Relaxed structures from a DFT study of Pd on Si's site paired with one Si vacancy in PdSi (Pnma)

They can include metastable forms and reference structures, such as a clean host or a free molecule. Learned potentials proposed many of the starting structures, and made any amorphous part.

A periodic cell (Pd49Si46), relaxed in r2SCAN:
95
Lattice="0 -10.3501 6.1305 0 10.3501 6.1305 -11.1664 0 -6.1305" pbc="T T T"
Pd -11.161 0.84 -4.964
Si -10.232 -2.589 -2.582
Si -10.209 0.852 -2.637
Si -10.184 4.317 -2.626
Pd -8.381 -4.322 -1.91
Pd -8.382 -0.855 -1.91
Pd -8.401 2.589 -1.887
Pd -11.165 -4.357 -1.192
Pd -11.165 -0.821 -1.192
Pd -5.594 -0.812 -1.22
Pd -5.602 2.639 -1.163
Si -7.419 -2.589 -0.493
Si -1.814 0.882 -0.463
Si -7.39 -6.032 -0.44
Si -7.39 0.854 -0.44
Si -7.426 4.287 -0.398
Si -9.372 -4.28 0.433
Si -9.372 -0.897 0.433
Si -3.793 -0.885 0.434
Si -3.759 2.603 0.437
Si -9.358 6.052 0.429
Si -9.371 -7.747 0.46
Si -9.371 2.57 0.46
Pd -5.592 -2.589 0.959
Pd -11.119 7.761 1.148
Pd -11.156 -6.01 1.183
Pd -5.578 -6.023 1.175
Pd -11.14 -2.589 1.189
Pd -11.156 0.833 1.183
Pd -5.578 0.845 1.175
Pd -11.161 4.332 1.167
Pd -5.572 4.222 1.253
Pd -2.699 -2.589 1.786
Pd -2.78 0.863 1.839
Pd -8.38 -9.487 1.9
Pd -8.357 -6.013 1.889
Pd -8.309 -2.589 1.884
Pd -8.357 0.836 1.889
Pd -8.38 4.309 1.9
Pd -2.778 4.309 1.903
Pd -8.378 7.761 1.903
Si -6.574 -7.705 2.649
Si -6.574 2.527 2.649
Si -0.988 2.585 2.613
Si -6.555 6.014 2.607
Si -6.555 9.508 2.607
Si -1.014 -4.269 2.663
Si -6.408 -4.188 2.706
Si -6.408 -0.99 2.706
Si -1.014 -0.909 2.663
Si -4.593 -9.43 3.519
Si -4.588 -5.95 3.508
Si -10.161 -2.589 3.466
Pd -4.791 -2.588 3.505
Si -4.588 0.773 3.508
Si -10.184 0.856 3.505
Si -10.209 4.32 3.493
Si -4.593 4.252 3.519
Si -4.597 7.761 3.513
Pd -2.805 -7.713 4.242
Pd -2.83 -4.434 4.229
Pd -8.38 -4.301 4.232
Pd -8.38 -0.877 4.232
Pd -2.83 -0.743 4.229
Pd -2.805 2.535 4.242
Pd -8.401 2.583 4.244
Pd -2.804 6.018 4.238
Pd -2.804 9.505 4.238
Pd -5.594 5.984 4.91
Pd -0.01 6.047 4.927
Pd -0.016 -7.749 4.956
Pd -5.602 2.534 4.967
Pd -0.016 2.572 4.956
Pd -5.684 -4.49 5.145
Pd -5.685 -0.687 5.145
Si -1.807 -5.965 5.708
Si -7.326 -2.589 5.685
Si -1.807 0.788 5.708
Si -7.426 0.885 5.732
Si -1.814 4.29 5.668
Si -1.797 7.761 5.658
Si -3.697 -4.236 6.503
Si -3.697 -0.941 6.503
Si -9.358 -0.88 6.56
Si -3.759 2.569 6.568
Si -3.793 6.057 6.564
Pd -5.567 -2.589 7.336
Pd -5.572 0.95 7.383
Pd -2.81 -2.589 8.046
Pd -2.778 0.864 8.034
Pd -2.78 4.309 7.97
Si -1.021 -4.268 8.71
Si -1.021 -0.91 8.71
Si -0.988 2.587 8.744
Pd -0.01 -0.875 11.058

A periodic cell (Pd49Si46), relaxed in r2SCAN:
95
Lattice="0 -10.3501 6.1305 0 10.3501 6.1305 -11.1664 0 -6.1305" pbc="T T T"
Pd -11.132 0.86 -4.957
Si -10.188 -2.592 -2.62
Si -10.158 0.857 -2.628
Si -10.177 4.317 -2.631
Pd -8.398 -4.312 -1.886
Pd -8.382 -0.873 -1.914
Pd -8.381 2.599 -1.927
Pd -11.165 -7.802 -1.179
Pd -11.164 -4.336 -1.174
Pd -11.153 -0.859 -1.164
Pd -5.609 -0.879 -1.237
Pd -5.594 2.664 -1.216
Si -7.375 0.869 -0.461
Si -7.366 4.353 -0.488
Si -7.405 -6.046 -0.421
Si -7.375 -2.58 -0.418
Si -1.822 0.865 -0.428
Si -9.319 -7.771 0.432
Si -9.362 -4.32 0.44
Si -3.812 -0.843 0.379
Si -9.37 2.623 0.389
Si -9.354 6.029 0.438
Si -3.793 -4.265 0.482
Si -9.32 -0.875 0.463
Si -3.79 2.552 0.455
Pd -5.493 0.895 0.987
Pd -5.529 -2.574 1.114
Pd -5.549 4.351 1.143
Pd -11.157 -6.079 1.173
Pd -5.58 -5.957 1.226
Pd -11.153 7.763 1.172
Pd -8.459 0.938 1.769
Pd -8.346 -9.505 1.867
Pd -8.358 -6.007 1.893
Pd -8.373 -2.646 1.855
Pd -2.798 -2.509 1.887
Pd -2.775 0.784 1.887
Pd -8.358 4.286 1.875
Pd -2.779 4.286 1.883
Pd -8.365 7.751 1.901
Si -6.538 -7.718 2.613
Si -1.024 -4.286 2.616
Si -1.034 2.543 2.614
Si -6.521 2.659 2.562
Si -6.546 9.465 2.598
Si -6.493 -4.138 2.67
Si -0.964 -0.858 2.652
Si -6.563 5.973 2.677
Si -4.766 -0.982 2.836
Si -4.612 -9.457 3.508
Si -4.629 -5.902 3.517
Si -10.197 -2.594 3.487
Pd -6.409 0.561 3.482
Si -10.152 0.808 3.493
Si -4.608 4.222 3.5
Si -10.168 4.284 3.507
Si -4.592 7.704 3.542
Pd -2.806 -7.744 4.249
Pd -8.395 -4.267 4.227
Pd -8.396 2.563 4.234
Pd -2.818 9.486 4.223
Pd -2.784 -4.365 4.26
Pd -8.487 -1.001 4.295
Pd -2.775 -0.892 4.259
Pd -2.793 2.641 4.26
Pd -2.806 6.008 4.257
Pd -0.006 2.589 4.94
Pd -5.638 -4.255 4.988
Pd -5.601 5.97 4.961
Pd -0.023 6.028 4.96
Pd -5.643 2.725 5.056
Pd -5.523 -1.229 5.161
Si -1.867 0.871 5.644
Si -1.801 -6.052 5.692
Si -7.379 -2.617 5.737
Si -1.835 -2.611 5.668
Si -7.278 0.727 5.665
Si -1.826 4.303 5.711
Si -1.83 7.754 5.704
Si -3.763 -4.303 6.54
Si -9.36 -0.877 6.565
Si -3.733 -0.894 6.588
Si -3.8 2.594 6.553
Pd -0.007 -2.583 7.289
Pd -5.552 0.873 7.325
Pd -0.048 0.857 7.288
Pd -0.001 4.318 7.308
Pd -5.559 -2.713 7.423
Pd -2.786 0.881 8.037
Pd -2.794 4.329 8.027
Pd -2.763 -2.616 8.051
Si -1 -0.862 8.749
Si -0.98 -4.323 8.754
Si -0.992 2.582 8.754
Pd -0.066 -0.86 11.099

A periodic cell (Pd49Si46), relaxed in r2SCAN:
95
Lattice="0 -10.3501 6.1305 0 10.3501 6.1305 -11.1664 0 -6.1305" pbc="T T T"
Pd -11.162 0.854 -4.963
Si -10.151 -2.594 -2.639
Si -10.195 0.852 -2.625
Si -10.149 4.337 -2.624
Pd -8.385 -4.325 -1.917
Pd -8.384 -0.853 -1.916
Pd -8.387 2.6 -1.89
Pd -11.133 -4.296 -1.16
Pd -5.597 -0.794 -1.24
Pd -5.595 2.666 -1.167
Si -7.411 -2.603 -0.457
Si -7.368 0.872 -0.452
Si -1.82 0.871 -0.455
Si -7.377 -6.029 -0.42
Si -7.425 4.298 -0.419
Si -9.358 -7.758 0.436
Si -9.355 -0.868 0.423
Si -3.822 -0.911 0.445
Si -3.777 2.57 0.449
Si -9.34 6.042 0.412
Si -9.293 -4.289 0.496
Si -3.832 -4.276 0.455
Si -9.348 2.563 0.45
Pd -5.547 -2.595 0.946
Pd -5.516 -6.023 1.117
Pd -11.153 -6.026 1.181
Pd -5.567 0.816 1.173
Pd -11.158 0.855 1.173
Pd -11.152 4.313 1.168
Pd -11.104 7.763 1.158
Pd -5.578 4.187 1.267
Pd -2.688 -2.594 1.798
Pd -8.371 -9.466 1.892
Pd -8.366 -6.083 1.865
Pd -8.354 -2.505 1.862
Pd -8.355 0.827 1.877
Pd -2.784 0.824 1.876
Pd -8.371 4.304 1.891
Pd -2.77 4.294 1.912
Pd -8.342 7.759 1.865
Si -0.976 -4.303 2.631
Si -1 -0.884 2.624
Si -6.574 2.49 2.646
Si -0.979 2.587 2.627
Si -6.557 6.004 2.598
Si -6.56 9.528 2.599
Si -6.533 -7.607 2.651
Si -6.389 -1.139 2.71
Si -4.714 -5.753 3.431
Si -4.612 -9.393 3.515
Pd -4.777 -2.687 3.528
Si -10.146 -2.606 3.487
Si -10.163 0.846 3.504
Si -4.629 0.757 3.492
Si -10.191 4.322 3.505
Si -4.599 4.252 3.522
Si -4.611 7.774 3.513
Pd -2.812 -7.728 4.249
Pd -8.377 -0.892 4.233
Pd -8.4 2.583 4.233
Pd -2.803 2.555 4.248
Pd -2.815 6.037 4.236
Pd -2.807 9.494 4.237
Pd -2.745 -4.423 4.275
Pd -8.412 -4.308 4.268
Pd -2.792 -0.786 4.276
Pd -5.604 2.523 4.941
Pd -5.6 5.995 4.894
Pd -0.008 -7.767 4.958
Pd -0.002 -0.892 4.95
Pd -0.008 2.592 4.957
Pd -0.042 6.039 4.957
Pd -5.692 -0.706 5.124
Pd -5.695 -4.495 5.198
Si -7.267 -2.626 5.601
Si -1.875 -2.6 5.636
Si -1.796 -6.062 5.722
Si -7.426 0.88 5.717
Si -1.808 0.866 5.711
Si -1.826 4.311 5.688
Si -1.796 7.763 5.67
Si -3.775 -4.326 6.563
Si -9.33 -0.865 6.556
Si -3.791 -0.845 6.569
Si -3.791 2.62 6.586
Pd -5.568 -2.578 7.342
Pd -0.021 -2.595 7.293
Pd -5.578 0.973 7.372
Pd -2.789 -2.581 8.022
Pd -2.778 0.889 8.036
Pd -2.778 4.348 8.016
Si -0.997 -4.306 8.755
Si -0.987 -0.875 8.752
Si -0.996 2.597 8.755
Pd -0.007 -0.874 11.08

A periodic cell (Pd49Si46), relaxed in r2SCAN:
95
Lattice="0 -10.3501 6.1305 0 10.3501 6.1305 -11.1664 0 -6.1305" pbc="T T T"
Pd -11.148 0.89 -5.002
Si -10.178 0.869 -2.655
Si -10.239 -2.575 -2.562
Si -10.174 4.304 -2.599
Pd -8.385 -4.299 -1.896
Pd -8.357 -0.878 -1.912
Pd -8.383 2.592 -1.9
Pd -11.163 -7.738 -1.18
Pd -11.163 -0.773 -1.21
Pd -5.59 -0.838 -1.183
Pd -5.608 2.615 -1.185
Si -7.412 0.849 -0.456
Si -7.406 -6.032 -0.443
Si -7.373 -2.583 -0.446
Si -7.367 4.332 -0.449
Si -9.335 -7.756 0.436
Si -9.381 -4.274 0.438
Si -9.389 -0.895 0.424
Si -9.371 2.568 0.444
Si -3.774 2.719 0.404
Si -9.34 6.048 0.434
Si -3.804 -4.303 0.529
Si -3.799 -0.881 0.503
Pd -5.59 -2.584 1.135
Pd -5.588 0.887 1.126
Pd -5.58 -6.077 1.162
Pd -11.134 -6.017 1.194
Pd -11.132 -2.594 1.215
Pd -11.152 0.819 1.191
Pd -11.145 4.306 1.164
Pd -5.557 4.352 1.181
Pd -11.159 7.732 1.162
Pd -2.795 1.004 1.73
Pd -8.357 -9.504 1.882
Pd -8.355 -6.009 1.891
Pd -8.326 -2.582 1.898
Pd -8.364 0.835 1.883
Pd -8.36 4.31 1.883
Pd -2.764 4.381 1.923
Pd -8.402 7.779 1.897
Pd -2.813 -2.585 1.964
Si -6.562 -7.774 2.621
Si -6.508 -4.274 2.628
Si -1.003 -4.318 2.64
Si -6.538 -0.887 2.603
Si -0.909 -0.857 2.563
Si -6.561 2.604 2.598
Si -0.993 2.597 2.615
Si -6.506 9.469 2.582
Si -6.571 6.014 2.655
Si -4.655 0.879 3.421
Si -4.586 -9.477 3.5
Si -4.652 -6.01 3.473
Si -10.192 -2.583 3.488
Si -10.198 0.848 3.507
Si -10.182 4.319 3.487
Si -4.579 4.284 3.525
Si -4.609 7.742 3.531
Pd -2.72 -0.477 3.944
Pd -2.834 -4.507 4.173
Pd -8.376 -4.302 4.23
Pd -8.431 -0.859 4.225
Pd -2.802 2.498 4.238
Pd -8.385 2.583 4.224
Pd -2.8 -7.643 4.261
Si -3.933 -2.422 4.335
Pd -2.814 9.482 4.309
Pd -2.801 5.932 4.385
Pd 0 -4.371 4.932
Pd -5.696 -0.831 4.857
Pd -5.601 2.56 4.941
Pd -5.588 -4.256 4.955
Pd -0.008 2.557 4.953
Pd -5.601 5.995 4.971
Pd -0.006 6.031 4.971
Si -1.816 -9.427 5.631
Si -7.376 -2.569 5.689
Si -7.379 0.857 5.69
Si -1.816 4.196 5.708
Si -1.851 7.738 5.747
Si -1.797 -5.952 5.751
Si -1.921 0.641 5.837
Pd -3.474 -1.196 6.399
Si -3.635 -4.046 6.509
Si -9.384 -0.866 6.557
Si -3.761 2.483 6.559
Pd -5.561 0.892 7.327
Pd -5.618 -2.687 7.359
Pd -2.786 4.238 7.978
Pd -2.716 0.942 8.15
Pd -2.68 -2.787 8.307
Si -1.101 -0.925 8.707
Si -0.95 -4.332 8.812
Si -0.962 2.588 8.76
Pd -0.035 -0.873 11.076

A periodic cell (Pd49Si46), relaxed in r2SCAN:
95
Lattice="0 -10.3501 6.1305 0 10.3501 6.1305 -11.1664 0 -6.1305" pbc="T T T"
Pd -11.1 0.874 -4.988
Si -10.159 -2.58 -2.661
Si -10.159 0.849 -2.661
Si -10.211 4.28 -2.622
Pd -8.392 -4.287 -1.904
Pd -8.357 -0.865 -1.917
Pd -8.392 2.557 -1.904
Pd -11.119 -0.865 -1.193
Pd -5.597 -0.865 -1.2
Pd -5.596 2.61 -1.173
Si -7.447 -5.963 -0.381
Si -7.378 -2.583 -0.439
Si -7.378 0.853 -0.439
Si -1.822 0.852 -0.407
Si -7.447 4.233 -0.381
Si -9.334 -7.762 0.432
Si -9.35 -0.865 0.445
Si -9.334 6.032 0.432
Si -9.377 -4.294 0.456
Si -3.776 -4.253 0.489
Si -3.84 -0.865 0.493
Si -3.776 2.523 0.489
Si -9.377 2.564 0.456
Pd -11.1 7.746 1.142
Pd -5.602 -2.595 1.152
Pd -5.602 0.865 1.151
Pd -5.59 -5.876 1.286
Pd -5.59 4.146 1.286
Pd -8.322 -9.504 1.848
Pd -8.322 7.774 1.848
Pd -8.39 -6.033 1.908
Pd -8.37 -2.589 1.896
Pd -2.771 -2.542 1.873
Pd -2.771 0.812 1.873
Pd -8.37 0.859 1.896
Pd -8.39 4.303 1.908
Pd -2.778 4.296 1.903
Si -6.559 -7.703 2.62
Si -1.02 -4.277 2.624
Si -0.956 -0.865 2.59
Si -1.02 2.547 2.625
Si -6.559 5.973 2.62
Si -6.523 9.485 2.569
Si -6.468 -0.864 2.665
Si -6.422 -4.136 2.82
Si -6.422 2.406 2.82
Si -4.607 -9.473 3.493
Si -4.577 -6.005 3.529
Si -10.192 -2.602 3.502
Si -10.192 0.872 3.502
Si -10.211 4.34 3.509
Si -4.577 4.275 3.529
Si -4.607 7.743 3.493
Pd -5.111 0.505 4.049
Pd -5.113 -2.234 4.05
Pd -8.409 -4.342 4.243
Pd -8.359 -0.865 4.229
Pd -8.409 2.612 4.243
Pd -2.812 -7.776 4.26
Pd -2.814 -4.343 4.271
Pd -2.67 -0.865 4.252
Pd -2.814 2.613 4.271
Pd -2.812 6.046 4.26
Pd -2.818 9.485 4.257
Pd -0.025 -7.742 4.954
Pd -0.015 -4.282 4.953
Pd -0.015 2.552 4.953
Pd -5.596 6.01 4.957
Pd -0.025 6.012 4.954
Pd -5.67 -4.601 5.142
Pd -5.67 2.871 5.142
Si -7.25 -2.602 5.56
Si -7.25 0.872 5.559
Si -1.835 -6.033 5.703
Si -1.871 -2.576 5.661
Si -1.871 0.846 5.661
Si -1.835 4.303 5.703
Si -1.822 7.768 5.723
Si -4.222 -0.865 6.106
Si -9.3 -0.865 6.515
Si -3.769 -4.317 6.58
Si -3.769 2.587 6.58
Pd -0.006 -6.028 7.312
Pd -5.556 -2.648 7.291
Pd -0.022 -2.573 7.288
Pd -0.022 0.844 7.288
Pd -5.556 0.918 7.291
Pd -0.006 4.298 7.312
Pd -2.793 -2.549 8.004
Pd -2.793 0.819 8.004
Pd -2.778 4.324 8.033
Si -1.03 -4.283 8.742
Si -1.027 -0.865 8.747
Si -1.03 2.553 8.742
Pd -0.024 -0.865 11.075

A periodic cell (Pd49Si46), relaxed in r2SCAN:
95
Lattice="0 -10.3501 6.1305 0 10.3501 6.1305 -11.1664 0 -6.1305" pbc="T T T"
Pd -11.157 0.822 -4.984
Si -10.306 -2.728 -2.717
Si -10.19 0.802 -2.677
Si -10.194 4.289 -2.609
Pd -8.374 -4.311 -1.904
Pd -8.403 -0.892 -1.903
Pd -8.388 2.572 -1.908
Pd -5.607 -0.859 -1.202
Pd -5.597 2.643 -1.176
Pd -11.09 -4.427 -0.984
Si -7.395 -6.032 -0.452
Si -7.378 -2.608 -0.46
Si -7.387 0.841 -0.467
Si -1.834 0.895 -0.453
Si -7.406 4.303 -0.427
Si -9.366 -7.757 0.438
Si -9.354 -0.86 0.434
Si -3.844 -0.866 0.449
Si -9.323 2.552 0.401
Si -9.446 6.04 0.448
Si -9.275 -4.32 0.487
Si -3.745 -4.264 0.547
Si -3.765 2.655 0.47
Pd -11.069 4.138 0.987
Pd -11.036 7.964 0.975
Pd -5.61 -2.61 1.136
Pd -11.132 -6.097 1.239
Pd -5.588 -6.036 1.151
Pd -11.147 -2.568 1.184
Pd -11.147 0.886 1.164
Pd -5.575 0.904 1.151
Pd -5.593 4.215 1.22
Pd -2.82 -2.458 1.841
Pd -8.354 -9.488 1.874
Pd -8.345 -6.049 1.914
Pd -8.351 -2.562 1.893
Pd -8.344 0.844 1.881
Pd -2.787 0.819 1.88
Pd -8.38 4.321 1.891
Pd -2.708 4.289 1.944
Pd -8.364 7.756 1.879
Si -6.54 -7.729 2.642
Pd -0.804 -4.257 2.613
Si -1.008 -0.962 2.621
Si -6.445 -0.922 2.643
Si -1.017 2.531 2.608
Si -6.579 2.564 2.638
Si -6.539 5.992 2.602
Si -6.577 9.494 2.618
Si -6.509 -4.261 2.658
Si -10.329 4.434 3.377
Si -4.599 -9.448 3.54
Si -4.632 -5.969 3.479
Si -10.197 -2.571 3.499
Si -4.603 0.795 3.501
Si -10.177 0.926 3.474
Si -4.567 4.328 3.473
Si -4.584 7.738 3.479
Pd -8.423 -4.319 4.223
Pd -8.355 -0.865 4.21
Pd -8.389 2.58 4.235
Pd -2.813 6.066 4.239
Pd -2.8 -7.705 4.269
Pd -2.865 -4.511 4.288
Pd -2.816 -0.875 4.275
Pd -2.818 2.545 4.255
Pd -2.817 9.498 4.255
Pd -0.01 -7.712 4.948
Pd 0 -0.869 4.945
Pd -0.014 2.487 4.878
Pd -5.596 2.596 4.933
Pd -0.038 6.037 4.918
Pd -5.708 -4.364 4.979
Pd -5.61 -0.874 4.999
Pd -5.57 6.014 4.956
Si -1.591 -2.718 5.509
Si -3.952 -2.907 5.588
Si -7.43 -2.621 5.68
Si -1.813 0.837 5.698
Si -7.361 0.862 5.663
Si -1.823 4.316 5.694
Si -1.813 7.775 5.73
Si -1.819 -6.014 5.773
Si -9.312 -0.82 6.505
Si -3.783 2.598 6.545
Si -3.77 -0.688 6.613
Pd -5.622 -2.605 7.316
Pd -5.568 0.896 7.324
Pd -2.8 -2.518 7.966
Pd -2.812 4.241 7.977
Pd -2.756 0.94 8.078
Si -1.037 -4.285 8.721
Si -1.017 -0.851 8.726
Si -0.982 2.669 8.747
Pd -0.012 -0.766 10.991

A periodic cell (Pd49Si46), relaxed in r2SCAN:
95
Lattice="0 -10.3501 6.1305 0 10.3501 6.1305 -11.1664 0 -6.1305" pbc="T T T"
Pd -11.147 0.836 -4.966
Si -10.149 -2.596 -2.647
Si -10.179 0.854 -2.637
Si -10.172 4.314 -2.633
Pd -8.38 -4.321 -1.918
Pd -8.381 -0.851 -1.93
Pd -8.384 2.606 -1.904
Pd -5.585 -0.739 -1.286
Pd -11.151 -4.294 -1.167
Pd -5.585 2.71 -1.192
Si -7.388 -2.584 -0.476
Si -7.369 0.89 -0.478
Si -1.799 0.869 -0.456
Si -7.388 -6.035 -0.436
Si -7.422 4.251 -0.365
Si -9.354 -7.773 0.431
Si -9.357 -0.857 0.4
Si -3.771 -0.848 0.414
Si -3.758 2.58 0.433
Si -9.343 6.026 0.43
Si -9.299 -4.309 0.466
Si -3.848 -4.245 0.463
Si -9.351 2.558 0.456
Pd -5.477 -2.455 0.872
Pd -5.535 -6.008 1.103
Pd -5.553 0.861 1.131
Pd -11.155 -6.026 1.169
Pd -11.153 0.861 1.172
Pd -11.113 7.753 1.163
Pd -5.57 4.123 1.342
Pd -8.393 -2.513 1.811
Pd -8.354 -9.476 1.874
Pd -8.367 -6.093 1.851
Pd -2.761 -2.573 1.855
Pd -8.34 0.801 1.881
Pd -2.77 0.837 1.885
Pd -8.379 4.294 1.914
Pd -2.755 4.279 1.934
Pd -8.338 7.741 1.853
Si -6.526 -7.637 2.623
Si -1.021 -4.285 2.642
Si -6.457 -0.966 2.594
Si -1.006 -0.899 2.618
Si -0.966 2.575 2.628
Si -6.546 5.998 2.594
Si -6.554 9.516 2.581
Si -6.566 2.463 2.688
Pd -6.101 -3.214 3.298
Si -4.795 -5.632 3.374
Si -4.612 -9.356 3.484
Si -10.138 -2.632 3.492
Si -10.16 0.829 3.504
Si -4.613 0.765 3.492
Si -10.201 4.326 3.511
Si -4.608 7.789 3.512
Si -4.58 4.25 3.559
Pd -2.791 -7.752 4.246
Pd -8.363 -0.916 4.225
Pd -8.4 2.558 4.243
Pd -2.812 6.045 4.249
Pd -2.791 9.502 4.24
Pd -8.435 -4.416 4.291
Pd -2.817 -4.368 4.281
Pd -2.792 -0.809 4.262
Pd -2.794 2.554 4.261
Pd -0.001 -0.88 4.946
Pd -5.598 6.014 4.892
Pd -0.001 -7.773 4.952
Pd -11.157 -0.896 4.953
Pd -5.627 -0.83 4.999
Pd -5.599 2.524 4.961
Pd -0.007 2.583 4.96
Pd -0.038 6.039 4.964
Pd -5.579 -4.635 5.347
Si -7.185 -2.724 5.529
Si -1.858 -2.587 5.641
Si -1.805 -6.04 5.695
Si -7.376 0.818 5.681
Si -1.81 0.85 5.708
Si -1.835 4.316 5.702
Si -1.812 7.763 5.706
Si -9.306 -0.889 6.548
Si -3.787 -0.868 6.545
Si -3.69 -4.325 6.639
Si -3.791 2.624 6.598
Pd -5.559 -2.59 7.331
Pd -0.013 -2.606 7.292
Pd -5.563 0.919 7.321
Pd -0.001 4.327 7.307
Pd -2.768 -2.559 8.048
Pd -2.774 0.876 8.026
Pd -2.808 4.378 8.029
Si -1.007 2.606 8.743
Si -0.995 -4.312 8.764
Si -0.966 -0.873 8.757

A periodic cell (Pd49Si46), relaxed in r2SCAN:
95
Lattice="0 -10.3501 6.1305 0 10.3501 6.1305 -11.1664 0 -6.1305" pbc="T T T"
Pd -11.145 0.858 -4.976
Si -10.221 -2.577 -2.577
Si -10.196 0.865 -2.634
Si -10.166 4.319 -2.618
Pd -8.367 -4.304 -1.899
Pd -8.355 -0.857 -1.92
Pd -8.392 2.594 -1.881
Pd -11.145 -4.352 -1.188
Pd -11.154 -0.804 -1.196
Pd -5.582 -0.821 -1.214
Pd -5.599 2.603 -1.16
Si -7.391 -2.572 -0.476
Si -7.373 -6.022 -0.439
Si -7.386 0.847 -0.44
Si -7.424 4.292 -0.402
Si -9.359 -4.266 0.439
Si -9.362 -0.899 0.426
Si -3.779 -0.88 0.434
Si -3.764 2.587 0.44
Si -9.347 6.053 0.432
Si -9.35 -7.74 0.459
Si -9.366 2.572 0.469
Pd -5.565 -2.576 1.008
Pd -11.108 7.747 1.147
Pd -11.137 -5.997 1.189
Pd -5.564 -6.028 1.183
Pd -11.135 -2.587 1.184
Pd -11.128 0.833 1.187
Pd -5.573 0.831 1.175
Pd -5.565 4.247 1.248
Pd -11.157 4.342 1.175
Pd -2.678 -2.589 1.768
Pd -2.768 0.882 1.818
Pd -8.38 -9.486 1.899
Pd -8.347 -5.997 1.892
Pd -8.302 -2.584 1.89
Pd -8.348 0.838 1.89
Pd -8.369 4.317 1.902
Pd -2.755 4.271 1.937
Pd -8.37 7.77 1.902
Si -0.979 -0.887 2.63
Si -6.565 2.535 2.646
Si -0.957 2.589 2.625
Si -6.549 6.034 2.622
Si -6.51 9.531 2.571
Si -6.575 -7.687 2.665
Si -1.017 -4.274 2.675
Si -6.394 -4.178 2.713
Si -6.406 -0.988 2.74
Si -4.568 -9.45 3.489
Si -4.586 -5.973 3.516
Si -10.167 -2.578 3.462
Si -4.619 0.804 3.492
Si -10.177 0.863 3.506
Si -10.191 4.329 3.497
Si -4.583 4.254 3.544
Si -4.587 7.771 3.486
Pd -4.683 -2.549 3.556
Pd -8.381 -4.282 4.235
Pd -8.392 -0.867 4.228
Pd -2.769 -0.606 4.173
Pd -2.787 2.521 4.247
Pd -8.39 2.594 4.244
Pd -2.802 9.498 4.223
Pd -2.798 -7.697 4.275
Pd -2.819 -4.413 4.273
Pd -2.797 6.013 4.251
Pd -5.582 6.005 4.927
Pd -0.002 6.044 4.924
Pd 0 -7.739 4.957
Pd -5.59 2.538 4.969
Pd -0.009 2.579 4.971
Pd -5.704 -4.487 5.116
Pd -5.661 -0.668 5.153
Si -1.781 7.76 5.648
Si -1.799 -9.469 5.659
Si -1.776 -5.979 5.717
Si -7.35 -2.548 5.698
Si -3.602 -2.114 5.732
Si -7.412 0.891 5.73
Si -1.821 4.277 5.684
Si -1.819 0.802 5.775
Si -3.748 -4.422 6.572
Si -9.364 -0.87 6.558
Si -3.75 2.512 6.583
Si -3.782 6.042 6.581
Pd -5.568 -2.586 7.317
Pd -5.59 1.02 7.394
Pd -2.801 -2.633 8.016
Pd -2.771 4.299 7.998
Pd -2.7 0.918 8.084
Si -1.027 -4.265 8.712
Si -1.056 -0.915 8.678
Si -0.982 2.593 8.753
Pd -0.014 -0.869 11.051

A periodic cell (Pd49Si46), relaxed in r2SCAN:
95
Lattice="0 -10.3501 6.1305 0 10.3501 6.1305 -11.1664 0 -6.1305" pbc="T T T"
Pd -11.163 0.834 -4.958
Si -10.153 -2.61 -2.635
Si -10.19 0.846 -2.617
Si -10.151 4.325 -2.635
Pd -8.384 -4.331 -1.913
Pd -8.382 -0.873 -1.907
Pd -8.399 2.592 -1.888
Pd -11.145 -4.312 -1.161
Pd -11.156 -0.899 -1.177
Pd -5.602 -0.832 -1.201
Pd -5.659 2.602 -1.114
Si -7.391 -6.05 -0.434
Si -7.398 -2.618 -0.441
Si -1.81 0.837 -0.442
Si -7.362 0.856 -0.449
Si -7.399 4.289 -0.431
Si -9.364 -7.77 0.442
Si -9.357 -0.881 0.427
Si -3.791 2.562 0.428
Si -9.334 6.026 0.408
Si -9.306 -4.307 0.496
Si -3.825 -0.936 0.458
Si -9.338 2.556 0.453
Pd -5.552 -2.685 1.007
Pd -5.547 -6.085 1.095
Pd -5.574 0.789 1.202
Pd -11.148 0.856 1.184
Pd -11.147 4.294 1.17
Pd -11.106 7.73 1.164
Pd -5.578 4.189 1.255
Pd -2.682 -2.632 1.786
Pd -8.373 -9.477 1.908
Pd -8.366 -6.098 1.865
Pd -8.368 -2.523 1.863
Pd -8.355 0.808 1.884
Pd -2.785 0.82 1.869
Pd -8.367 4.3 1.888
Pd -2.776 4.268 1.91
Pd -8.344 7.745 1.863
Si -0.97 -4.343 2.65
Si -0.998 -0.904 2.616
Si -6.572 2.488 2.649
Si -0.979 2.578 2.626
Si -6.556 6.003 2.592
Si -6.549 9.529 2.618
Si -6.513 -7.608 2.698
Si -6.445 -1.099 2.693
Si -4.844 -4.757 2.93
Si -4.629 -9.376 3.538
Si -10.149 -2.631 3.492
Si -4.621 0.727 3.5
Si -10.17 0.836 3.511
Si -4.606 4.228 3.52
Si -10.188 4.31 3.506
Si -4.612 7.769 3.508
Pd -4.721 -2.521 3.583
Pd -8.39 -0.913 4.242
Pd -2.801 2.531 4.25
Pd -8.407 2.577 4.226
Pd -2.816 6.015 4.213
Pd -2.811 9.489 4.237
Pd -2.793 -7.82 4.271
Pd -2.769 -4.413 4.277
Pd -8.408 -4.322 4.266
Pd -2.746 -0.743 4.29
Pd -5.605 2.492 4.945
Pd -5.604 5.984 4.887
Pd -0.005 -7.775 4.96
Pd -0.004 2.587 4.962
Pd -0.045 6.016 4.957
Pd -5.674 -4.506 5.155
Pd -5.714 -0.649 5.162
Si -7.239 -2.639 5.59
Si -1.881 -2.599 5.636
Si -1.83 -6.091 5.691
Si -7.462 0.888 5.735
Si -1.79 0.883 5.738
Si -1.825 4.289 5.693
Si -1.793 7.75 5.657
Si -3.804 6.037 6.515
Si -3.78 -4.35 6.564
Si -9.338 -0.881 6.568
Si -3.795 -0.845 6.573
Si -3.776 2.61 6.593
Pd -0.002 -6.039 7.299
Pd -5.565 -2.572 7.342
Pd -0.027 -2.611 7.296
Pd -5.592 0.983 7.397
Pd -2.791 -2.59 8.018
Pd -2.788 0.88 8.04
Pd -2.798 4.37 8.016
Si -0.998 -4.329 8.745
Si -0.992 -0.885 8.75
Si -1.017 2.596 8.758
Pd -0.007 -0.896 11.083
